Relaxed structures from a DFT study of interstitial H near the interface of amorphous ZrO2 on amorphous Al2O3

They can include metastable forms and reference structures, such as a clean host or a free molecule. Learned potentials proposed many of the starting structures, and made any amorphous part.

A periodic cell (Al52HO158Zr40, net moment 1 μB), relaxed in r2SCAN:
251
Lattice="11 0 0 0 11 0 0 0 23.5601" pbc="T T T"
O 0.695 4.498 0.133
Al 3.273 7.126 0.09
Zr 0.016 6.55 0.164
Zr 4.614 2.231 0.413
Zr 1.106 9.456 0.371
O 9.597 3.086 0.514
O 3.722 5.396 0.548
O 7.067 7.239 0.506
O 2.306 0.138 0.568
Zr 8.121 1.772 0.817
O 10.082 8.274 1.048
Zr 8.024 8.903 1.071
Zr 4.476 9.967 1.051
O 1.656 7.55 1.269
O 4.374 7.758 1.419
O 8.601 10.919 1.406
O 7.439 4.97 1.583
O 0.84 1.926 1.657
O 6.305 9.808 1.772
Zr 5.36 5.766 1.858
O 4.336 1.042 1.981
O 5 3.638 1.99
O 10.216 5.849 2.109
Zr 0.005 3.791 2.15
O 0.741 9.82 2.376
O 6.962 1.586 2.578
O 3.322 9.844 2.727
Zr 2.073 0.576 2.758
O 1.633 4.308 3.039
Zr 10.654 8.056 3.049
O 8.495 8.935 3.12
Zr 3.001 7.902 3.276
Zr 8.304 5.338 3.387
O 3.959 6.109 3.362
O 6.657 6.697 3.356
Zr 7.435 10.769 3.475
Zr 5.192 2.336 3.571
O 9.506 3.592 3.571
O 1.263 7.079 3.887
O 3.31 1.544 4.112
O 9.095 0.736 4.19
O 6.96 3.905 4.192
O 9.4 6.958 4.383
O 0.982 0.737 4.465
O 6.04 9.551 4.456
Zr 2.693 4.946 4.585
O 4.423 3.847 4.682
Zr 7.457 7.935 4.867
Zr 8.374 2.498 5.019
O 10.902 8.96 4.963
O 6.513 1.414 5.13
O 3.445 8.328 5.219
Zr 10.42 10.827 5.523
O 1.818 3.367 5.622
O 8.458 9.691 5.633
O 7.533 5.971 5.671
Zr 5.856 4.719 5.938
Zr 2.355 1.393 5.973
O 1.584 5.894 6.087
Zr 10.893 7.141 6.061
Zr 4.794 9.465 6.16
O 4.175 0.435 6.315
O 10.053 1.982 6.283
O 10.165 5.159 6.26
O 4.166 5.866 6.33
O 7.687 3.46 6.7
O 6.515 8.31 6.665
O 1.318 10.849 6.772
O 4.876 3.277 7.19
Zr 0.704 4.104 7.16
O 1.113 8.09 7.421
Zr 5.786 1.45 7.462
Zr 8.491 5.258 7.536
Zr 2.922 6.909 7.526
O 9.381 7.325 7.635
Zr 7.835 9.698 7.581
O 9.947 10.453 7.578
O 7.81 0.82 7.664
O 1.561 2.318 7.917
O 6.429 5.35 7.929
O 5.851 10.372 7.915
O 3.753 8.757 7.965
Zr 9.588 1.613 8.268
O 9.995 3.745 8.423
O 1.447 5.508 8.453
Zr 0.774 9.859 8.458
O 4.053 1.06 8.925
Zr 5.109 4.292 8.999
O 6.225 2.518 9.226
O 4.028 6.135 9.271
O 0.027 0.728 9.537
O 8.426 9.299 9.504
Zr 4.349 10.068 9.538
O 8.599 5.604 9.567
O 3.242 3.654 9.7
Zr 2.251 1.784 9.786
O 2.224 10.457 9.805
Zr 9.494 7.456 9.933
O 8.955 2.17 10.126
O 0.136 8.675 10.051
O 5.788 8.527 10.153
Zr 2.151 5.343 10.322
O 0.839 3.713 10.631
Zr 9.621 4.067 10.612
O 2.325 7.351 10.622
O 5.882 0.015 10.662
Zr 5.607 1.938 11.078
O 5.51 4.14 11.097
O 10.632 6.072 11.122
Zr 4.461 7.292 11.1
Zr 7.284 9.625 11.188
O 3.735 9.226 11.431
Zr 10.196 0.857 11.476
O 3.698 1.663 11.472
O 8.451 7.854 11.606
Zr 1.625 8.999 11.635
O 1.295 1.454 11.785
O 8.236 0.341 11.95
O 8.249 4.47 12.132
O 6.15 6.581 12.235
O 10.181 2.742 12.264
Al 6.546 4.856 12.271
O 10.952 10.107 12.322
Al 0.889 3.219 12.368
O 3.172 5.705 12.402
H 3.694 4.957 12.72
Al 2.738 1.258 12.933
O 6.465 2.133 12.914
Al 10.764 6.288 12.894
Al 7.545 7.369 13.134
O 1.118 7.461 13.128
O 6.96 9.117 13.173
O 0.606 4.774 13.287
O 2.122 10.481 13.415
Al 8.114 1.359 13.507
O 2.246 2.959 13.544
O 9.084 6.334 13.7
O 4.237 0.678 13.846
O 9.816 0.759 13.873
Al 2.64 6.673 13.911
O 6.615 4.643 14.039
Al 8.404 4.574 14.143
Al 0.315 10.687 14.071
O 3.543 8.209 14.157
Al 5.625 1.567 14.397
Al 3.588 10.042 14.445
O 8.644 2.843 14.454
O 7.025 0.494 14.712
O 4.367 5.876 14.688
Al 6.854 9.724 14.838
Al 1.497 4.081 14.873
O 6.766 7.322 14.917
O 0.864 1.217 15.069
Al 10.212 2.129 15.103
Al 4.913 7.548 15.194
Al 5.415 4.645 15.324
O 1.921 5.822 15.315
O 5.183 9.512 15.435
O 10.814 9.653 15.414
O 5.223 2.851 15.557
O 10.82 3.814 15.552
O 8.219 9.186 15.825
O 8.412 5.212 15.975
O 3.038 10.78 15.968
Al 8.193 7.312 16.088
Al 2.18 1.328 16.239
O 2.384 3.186 16.188
O 9.97 7.081 16.389
O 9.628 1.219 16.509
Al 9.315 10.42 16.547
Al 10.219 5.183 16.631
Al 0.045 8.455 16.694
O 4.327 7.386 16.861
Al 2.217 6.235 17.045
O 5.841 4.897 17.079
Al 4.34 10.301 17.179
Al 5.482 2.424 17.326
O 1.615 7.917 17.35
O 5.257 0.755 17.408
O 7.228 2.846 17.54
Al 7.63 4.654 17.516
O 0.676 5.505 17.581
O 7.354 7.16 17.681
Al 8.492 1.654 17.755
O 10.328 9.687 17.826
O 8.008 10.973 17.813
O 2.446 1.532 17.95
Al 2.507 3.372 17.983
Al 5.614 7.634 18.012
O 9.538 4.357 18.115
O 3.167 5.177 18.107
O 5.547 9.361 18.205
O 2.974 10.063 18.402
O 4.379 3.16 18.593
Al 4.885 4.982 18.65
Al 2.127 8.653 18.884
Al 6.907 10.213 18.916
O 1.125 3.535 19.148
Al 0.107 5.043 19.249
O 9.107 2.045 19.331
O 7.58 5.107 19.261
O 5.303 6.589 19.371
Al 10.669 10.363 19.43
Al 2.659 0.491 19.457
Al 7.996 6.936 19.463
O 9.729 6.82 19.663
O 7.663 8.817 19.714
O 0.831 0.615 19.754
Al 8.775 3.823 19.78
O 0.666 8.973 19.842
O 1.108 6.223 20.188
O 3.034 7.904 20.167
O 6.675 0.409 20.275
Al 0.961 2.291 20.394
O 2.716 1.988 20.478
O 5.313 4.428 20.457
Al 3.945 3.202 20.583
Al 10.995 7.539 20.606
O 9.42 10.769 20.576
Al 8.233 1.266 20.72
O 10.212 4.23 20.746
O 3.719 10.62 20.768
Al 2.678 6.298 21.013
O 7.795 3.027 21.054
Al 5.693 6.072 21.186
O 7.256 6.929 21.194
O 2.954 4.514 21.35
Al 5.25 0.267 21.444
Al 7.229 8.668 21.42
Al 3.942 8.862 21.389
O 5.033 2.209 21.598
O 5.643 9.345 21.691
Al 6.344 3.45 21.853
O 4.301 6.942 21.945
O 0.408 2.399 22.096
O 0.043 8.063 22.305
Al 9.495 10.612 22.331
O 8.432 0.997 22.489
Al 10.31 3.844 22.552
O 6.339 5.057 22.611
O 8.377 9.275 22.605
O 1.931 6.344 22.666
O 9.386 5.497 22.941
O 3.094 8.914 23.045
Al 2.462 4.535 23.118
O 0.038 10.95 23.066
O 5.089 0.33 23.224
O 2.73 2.762 23.435
Al 1.24 1.517 23.484
O 6.56 2.684 23.503
Al 7.72 5.702 23.509

A periodic cell (Al52HO158Zr40, charge -1), relaxed in r2SCAN:
251
Lattice="11 0 0 0 11 0 0 0 23.5601" pbc="T T T"
O 0.695 4.503 0.136
Al 3.268 7.127 0.081
Zr 0.011 6.554 0.158
Zr 4.614 2.24 0.419
Zr 1.103 9.46 0.385
O 9.594 3.089 0.517
O 3.711 5.4 0.545
O 7.076 7.248 0.507
O 2.301 0.145 0.568
Zr 8.119 1.774 0.823
O 10.091 8.28 1.05
Zr 4.478 9.969 1.044
Zr 8.031 8.912 1.073
O 1.66 7.542 1.262
O 4.372 7.758 1.409
O 8.605 10.919 1.387
O 7.426 4.973 1.596
O 0.843 1.937 1.659
O 6.305 9.813 1.769
Zr 5.34 5.773 1.876
O 4.326 1.057 1.986
O 4.989 3.649 1.988
O 10.222 5.857 2.107
Zr 0.001 3.804 2.164
O 0.756 9.8 2.39
O 6.944 1.586 2.566
O 3.323 9.854 2.703
Zr 2.082 0.59 2.762
O 1.602 4.301 3.101
Zr 10.64 8.027 3.06
O 8.492 8.925 3.116
Zr 2.971 7.909 3.251
Zr 8.271 5.322 3.414
O 3.931 6.12 3.368
O 6.631 6.693 3.364
Zr 7.409 10.767 3.487
Zr 5.184 2.366 3.582
O 9.488 3.59 3.568
O 1.252 7.041 3.902
O 9.095 0.72 4.145
O 3.298 1.583 4.114
O 6.926 3.887 4.191
O 9.387 6.938 4.385
O 0.981 0.747 4.461
O 6.035 9.524 4.453
Zr 2.66 4.988 4.639
O 4.402 3.897 4.678
Zr 7.456 7.929 4.866
Zr 8.362 2.473 5.008
O 10.89 8.941 4.96
O 6.519 1.369 5.099
O 3.426 8.371 5.149
Zr 10.405 10.823 5.51
O 8.437 9.701 5.614
O 1.842 3.394 5.69
O 7.532 5.943 5.654
Zr 2.342 1.384 5.98
Zr 5.822 4.739 5.964
Zr 10.894 7.142 6.083
O 1.595 5.923 6.176
Zr 4.773 9.422 6.156
O 4.166 0.392 6.265
O 10.002 1.911 6.263
O 10.205 5.16 6.286
O 4.143 5.883 6.452
O 7.695 3.446 6.676
O 6.518 8.277 6.657
O 1.31 10.819 6.749
O 4.904 3.232 7.151
Zr 0.739 4.119 7.259
Zr 5.771 1.401 7.448
Zr 8.497 5.228 7.522
O 1.101 8.082 7.462
O 9.364 7.33 7.614
Zr 7.829 9.676 7.576
O 9.932 10.43 7.556
O 7.795 0.793 7.68
Zr 2.862 6.885 7.713
O 1.478 2.251 7.896
O 6.432 5.308 7.935
O 5.839 10.333 7.906
O 3.775 8.725 7.977
Zr 9.574 1.598 8.272
O 9.943 3.722 8.378
Zr 0.752 9.873 8.461
O 1.529 5.456 8.555
O 4.013 0.998 8.832
Zr 5.116 4.22 9.006
O 6.202 2.434 9.217
O 4.112 6.049 9.438
O 10.976 0.687 9.536
O 3.224 3.619 9.549
O 8.41 9.284 9.493
Zr 4.336 10.053 9.541
O 8.603 5.602 9.55
Zr 2.287 1.785 9.75
O 2.218 10.442 9.795
Zr 9.479 7.449 9.932
O 0.081 8.704 10.048
O 8.954 2.173 10.149
O 5.811 8.537 10.18
O 2.312 7.405 10.312
O 0.695 3.739 10.463
Zr 2.173 5.26 10.527
Zr 9.616 4.068 10.619
O 5.877 10.99 10.636
Zr 5.688 1.913 11.128
O 5.578 4.069 11.07
O 10.615 6.094 11.135
Zr 4.478 7.288 11.081
Zr 7.312 9.646 11.194
O 3.774 1.612 11.438
Zr 10.225 0.92 11.497
O 3.688 9.162 11.461
O 8.475 7.879 11.616
Zr 1.581 8.948 11.575
O 1.369 1.482 11.676
H 2.575 3.891 11.776
O 8.223 0.381 11.951
O 8.239 4.456 12.164
O 6.199 6.58 12.206
O 10.3 2.794 12.28
Al 1.066 3.271 12.267
Al 6.518 4.848 12.287
O 3.309 6.063 12.255
O 10.979 10.148 12.296
Al 2.768 1.23 12.896
Al 10.793 6.297 12.895
O 6.484 2.14 12.974
Al 7.562 7.368 13.125
O 1.128 7.502 13.058
O 0.755 4.831 13.222
O 6.972 9.123 13.175
O 2.117 10.517 13.43
Al 8.117 1.351 13.537
O 2.138 2.765 13.689
O 9.113 6.328 13.707
O 4.287 0.631 13.803
O 9.838 0.775 13.846
Al 2.733 6.632 13.841
O 6.611 4.642 14.057
Al 8.404 4.564 14.128
Al 0.328 10.689 14.082
O 3.536 8.226 14.206
Al 5.629 1.539 14.423
Al 3.585 10.045 14.447
O 8.65 2.838 14.458
O 7.038 0.473 14.74
O 4.379 5.89 14.708
Al 1.514 4.075 14.847
Al 6.857 9.698 14.85
O 6.771 7.341 14.916
Al 10.227 2.132 15.095
O 0.796 1.144 15.208
Al 4.904 7.556 15.217
Al 5.397 4.631 15.319
O 1.943 5.835 15.278
O 10.79 9.617 15.381
O 10.819 3.845 15.496
O 5.195 9.512 15.476
O 5.209 2.827 15.578
O 8.22 9.179 15.847
O 8.411 5.215 15.977
O 3.089 10.838 15.965
Al 8.193 7.306 16.091
Al 2.18 1.355 16.246
O 2.371 3.215 16.214
O 9.967 7.078 16.403
O 9.568 1.228 16.484
Al 9.312 10.425 16.544
Al 10.228 5.186 16.616
Al 0.046 8.454 16.68
O 4.315 7.379 16.885
Al 2.239 6.241 17.01
O 5.833 4.89 17.08
Al 4.356 10.315 17.184
Al 5.478 2.426 17.348
O 1.613 7.917 17.341
O 5.291 0.752 17.483
Al 7.625 4.66 17.51
O 7.223 2.854 17.556
O 0.695 5.498 17.56
O 7.345 7.16 17.684
Al 8.475 1.65 17.757
O 10.35 9.706 17.811
O 8.017 10.963 17.837
O 2.47 1.55 17.96
Al 2.504 3.393 17.993
Al 5.608 7.636 18.023
O 9.555 4.365 18.114
O 3.168 5.191 18.116
O 5.534 9.357 18.229
O 2.969 10.07 18.391
O 4.378 3.172 18.611
Al 4.884 4.989 18.653
Al 2.127 8.655 18.871
Al 6.893 10.223 18.922
O 1.127 3.541 19.16
Al 0.11 5.047 19.232
O 9.108 2.05 19.327
O 7.587 5.111 19.256
O 5.306 6.59 19.382
Al 10.673 10.371 19.423
Al 2.664 0.499 19.451
Al 7.991 6.942 19.463
O 0.835 0.623 19.749
O 9.724 6.835 19.659
O 7.655 8.823 19.717
Al 8.78 3.828 19.776
O 0.668 8.978 19.835
O 1.104 6.23 20.175
O 3.033 7.911 20.161
O 6.678 0.412 20.289
Al 0.966 2.293 20.399
O 2.718 1.988 20.492
O 5.319 4.432 20.467
Al 3.948 3.204 20.582
Al 10.993 7.546 20.599
O 9.428 10.775 20.577
Al 8.238 1.271 20.72
O 10.212 4.24 20.748
O 3.726 10.623 20.761
Al 2.674 6.301 21.001
O 7.797 3.034 21.051
Al 5.694 6.075 21.194
O 7.255 6.933 21.194
O 2.954 4.518 21.342
Al 5.25 0.275 21.448
Al 7.226 8.671 21.424
Al 3.94 8.867 21.386
O 5.037 2.213 21.596
O 5.64 9.347 21.703
Al 6.347 3.456 21.853
O 4.297 6.945 21.943
O 0.405 2.403 22.099
O 0.035 8.064 22.299
Al 9.495 10.618 22.333
O 8.437 1.007 22.487
Al 10.305 3.847 22.555
O 6.34 5.061 22.617
O 8.378 9.28 22.601
O 1.925 6.346 22.653
O 9.379 5.497 22.948
O 3.087 8.918 23.04
Al 2.458 4.539 23.111
O 0.037 10.951 23.07
O 5.086 0.34 23.226
O 2.73 2.768 23.431
Al 1.239 1.523 23.488
O 6.56 2.689 23.502
Al 7.715 5.702 23.527

A periodic cell (Al52HO158Zr40, charge -1), relaxed in r2SCAN:
251
Lattice="11 0 0 0 11 0 0 0 23.5601" pbc="T T T"
O 0.701 4.507 0.136
Al 3.278 7.131 0.08
Zr 0.018 6.555 0.164
Zr 4.624 2.256 0.422
Zr 1.109 9.46 0.385
O 9.602 3.097 0.519
O 3.716 5.404 0.549
O 7.081 7.254 0.506
O 2.307 0.147 0.567
Zr 8.123 1.785 0.832
Zr 4.478 9.98 1.037
O 10.093 8.284 1.056
Zr 8.031 8.917 1.079
O 1.667 7.541 1.265
O 4.375 7.767 1.409
O 8.598 10.93 1.409
O 7.429 4.983 1.599
O 0.846 1.943 1.657
O 6.303 9.819 1.768
Zr 5.337 5.784 1.879
O 4.325 1.075 1.988
O 4.993 3.668 1.994
O 10.222 5.865 2.113
Zr 10.994 3.806 2.163
O 0.769 9.789 2.396
O 6.938 1.607 2.571
O 3.33 9.867 2.695
Zr 2.081 0.596 2.758
O 1.606 4.324 3.073
Zr 10.629 8.027 3.064
O 8.485 8.931 3.12
Zr 2.957 7.927 3.238
Zr 8.26 5.33 3.418
O 3.923 6.141 3.372
O 6.625 6.704 3.364
Zr 7.391 10.778 3.477
Zr 5.17 2.385 3.59
O 9.472 3.595 3.567
O 1.244 7.037 3.914
O 3.29 1.588 4.115
O 9.066 0.736 4.162
O 6.911 3.911 4.212
O 0.963 0.754 4.443
O 9.368 6.943 4.391
O 6.017 9.545 4.452
Zr 2.632 5.019 4.626
O 4.372 3.913 4.691
Zr 7.432 7.944 4.869
Zr 8.332 2.489 5.012
O 10.879 8.949 4.959
O 6.48 1.398 5.095
O 3.401 8.417 5.129
Zr 10.389 10.832 5.499
O 1.785 3.411 5.636
O 8.423 9.694 5.609
O 7.493 5.964 5.681
Zr 2.316 1.415 5.968
Zr 5.769 4.774 5.99
Zr 10.873 7.151 6.083
O 10.013 1.955 6.249
O 1.57 5.928 6.197
Zr 4.742 9.449 6.153
O 4.126 0.422 6.297
O 10.169 5.174 6.284
O 4.117 5.928 6.45
O 7.688 3.442 6.706
O 6.483 8.305 6.657
O 1.27 10.861 6.741
O 4.832 3.27 7.191
Zr 0.72 4.131 7.224
Zr 5.725 1.434 7.469
Zr 8.46 5.235 7.521
O 1.071 8.094 7.464
O 9.896 10.453 7.538
O 7.751 0.811 7.618
O 9.338 7.337 7.622
Zr 7.794 9.701 7.565
Zr 2.834 6.913 7.75
O 1.567 2.322 7.892
O 5.808 10.362 7.92
O 6.394 5.308 7.955
O 3.744 8.754 7.964
Zr 9.515 1.617 8.229
O 9.978 3.737 8.401
Zr 0.731 9.898 8.449
O 1.525 5.426 8.576
O 4.028 1.059 8.89
Zr 5.065 4.245 9.045
O 6.18 2.46 9.228
O 4.112 6.097 9.419
O 10.946 0.728 9.474
O 8.558 5.593 9.541
O 8.385 9.308 9.481
Zr 4.303 10.083 9.535
O 2.199 10.494 9.735
Zr 2.241 1.818 9.777
O 3.195 3.691 9.812
Zr 9.453 7.453 9.888
O 0.025 8.739 10.028
O 8.877 2.17 10.081
O 2.257 7.415 10.209
O 5.796 8.544 10.157
O 0.795 3.655 10.586
Zr 9.577 4.04 10.583
Zr 2.041 5.372 10.566
O 5.837 10.989 10.684
O 10.652 6.025 11.005
Zr 5.62 1.922 11.125
O 5.582 4.08 11.081
Zr 4.475 7.313 11.07
Zr 7.285 9.638 11.187
Zr 10.168 0.826 11.427
O 3.643 9.15 11.412
O 3.698 1.623 11.462
O 1.276 1.376 11.647
O 8.467 7.852 11.585
Zr 1.503 8.936 11.595
O 8.208 0.36 11.949
O 8.245 4.464 12.11
O 10.134 2.708 12.219
O 3.282 6.018 12.174
O 6.183 6.593 12.218
Al 0.837 3.118 12.327
Al 6.536 4.86 12.276
O 10.912 10.138 12.301
Al 10.76 6.263 12.802
Al 2.706 1.142 12.877
O 0.916 7.572 12.872
O 6.469 2.124 12.952
O 0.767 4.798 13.054
Al 7.577 7.367 13.125
O 7.004 9.126 13.165
O 2.086 10.44 13.415
Al 8.139 1.377 13.529
O 1.979 2.636 13.581
O 9.123 6.288 13.656
O 4.245 0.601 13.803
O 9.845 0.781 13.865
Al 3.072 6.249 13.95
H 3.147 4.494 13.972
O 6.647 4.628 14.036
Al 8.431 4.571 14.137
O 3.607 8.131 14.146
Al 0.3 10.673 14.087
Al 5.615 1.503 14.403
Al 3.574 9.966 14.428
O 8.685 2.853 14.463
O 7.053 0.481 14.719
Al 1.71 4.102 14.753
O 4.588 5.956 14.845
Al 6.905 9.71 14.84
O 6.853 7.382 14.915
Al 10.278 2.144 15.11
O 0.812 1.092 15.232
Al 5.484 4.582 15.344
O 1.909 5.952 15.306
Al 4.976 7.639 15.259
O 10.915 3.87 15.416
O 10.783 9.61 15.393
O 5.235 9.522 15.452
O 5.266 2.8 15.577
O 8.24 9.216 15.883
O 8.443 5.202 15.969
O 3.086 10.756 15.963
Al 8.223 7.346 16.123
Al 2.205 1.302 16.25
O 2.418 3.16 16.173
O 9.984 7.078 16.403
O 9.606 1.255 16.504
Al 10.275 5.167 16.575
Al 9.352 10.447 16.561
Al 0.063 8.452 16.686
O 4.351 7.487 16.918
Al 2.214 6.265 17.021
O 5.888 4.874 17.098
Al 4.37 10.285 17.191
Al 5.506 2.408 17.353
O 1.614 7.93 17.383
O 5.282 0.743 17.452
Al 7.681 4.644 17.521
O 7.246 2.843 17.588
O 0.698 5.498 17.572
O 7.37 7.18 17.705
Al 8.521 1.668 17.782
O 10.379 9.711 17.826
O 8.06 10.985 17.865
O 2.487 1.537 17.96
Al 2.527 3.382 17.953
O 9.572 4.338 18.088
O 3.196 5.192 18.061
Al 5.64 7.665 18.061
O 5.576 9.385 18.265
O 2.995 10.072 18.414
O 4.392 3.171 18.604
Al 4.902 4.99 18.635
Al 2.143 8.667 18.894
Al 6.943 10.232 18.946
O 1.162 3.545 19.147
Al 0.139 5.051 19.232
O 7.633 5.12 19.263
O 9.149 2.059 19.356
O 5.316 6.586 19.388
Al 10.693 10.377 19.437
Al 2.685 0.505 19.46
Al 8.025 6.944 19.475
O 9.756 6.834 19.666
O 7.693 8.827 19.74
O 0.854 0.63 19.758
Al 8.812 3.834 19.785
O 0.69 8.992 19.867
O 1.136 6.237 20.171
O 3.056 7.92 20.176
O 6.705 0.426 20.304
Al 0.985 2.303 20.394
O 2.736 1.993 20.499
O 5.347 4.429 20.457
Al 3.967 3.209 20.572
Al 0.021 7.549 20.608
O 9.447 10.784 20.59
Al 8.264 1.283 20.738
O 10.247 4.252 20.745
O 3.746 10.632 20.777
Al 2.699 6.309 21.008
O 7.832 3.049 21.072
Al 5.707 6.074 21.192
O 7.269 6.932 21.2
O 2.98 4.525 21.344
Al 7.242 8.668 21.439
Al 3.959 8.879 21.394
Al 5.27 0.287 21.455
O 5.055 2.22 21.595
O 5.66 9.354 21.718
Al 6.363 3.462 21.85
O 4.316 6.949 21.952
O 0.415 2.407 22.097
O 0.048 8.066 22.311
Al 9.506 10.622 22.341
O 8.447 1.009 22.504
Al 10.316 3.851 22.554
O 6.345 5.064 22.619
O 8.393 9.283 22.613
O 1.935 6.348 22.653
O 9.386 5.5 22.949
O 3.095 8.923 23.043
Al 2.466 4.543 23.11
O 0.043 10.956 23.084
O 5.099 0.355 23.232
O 2.738 2.773 23.433
Al 1.248 1.529 23.486
O 6.572 2.699 23.506
Al 7.719 5.707 23.527
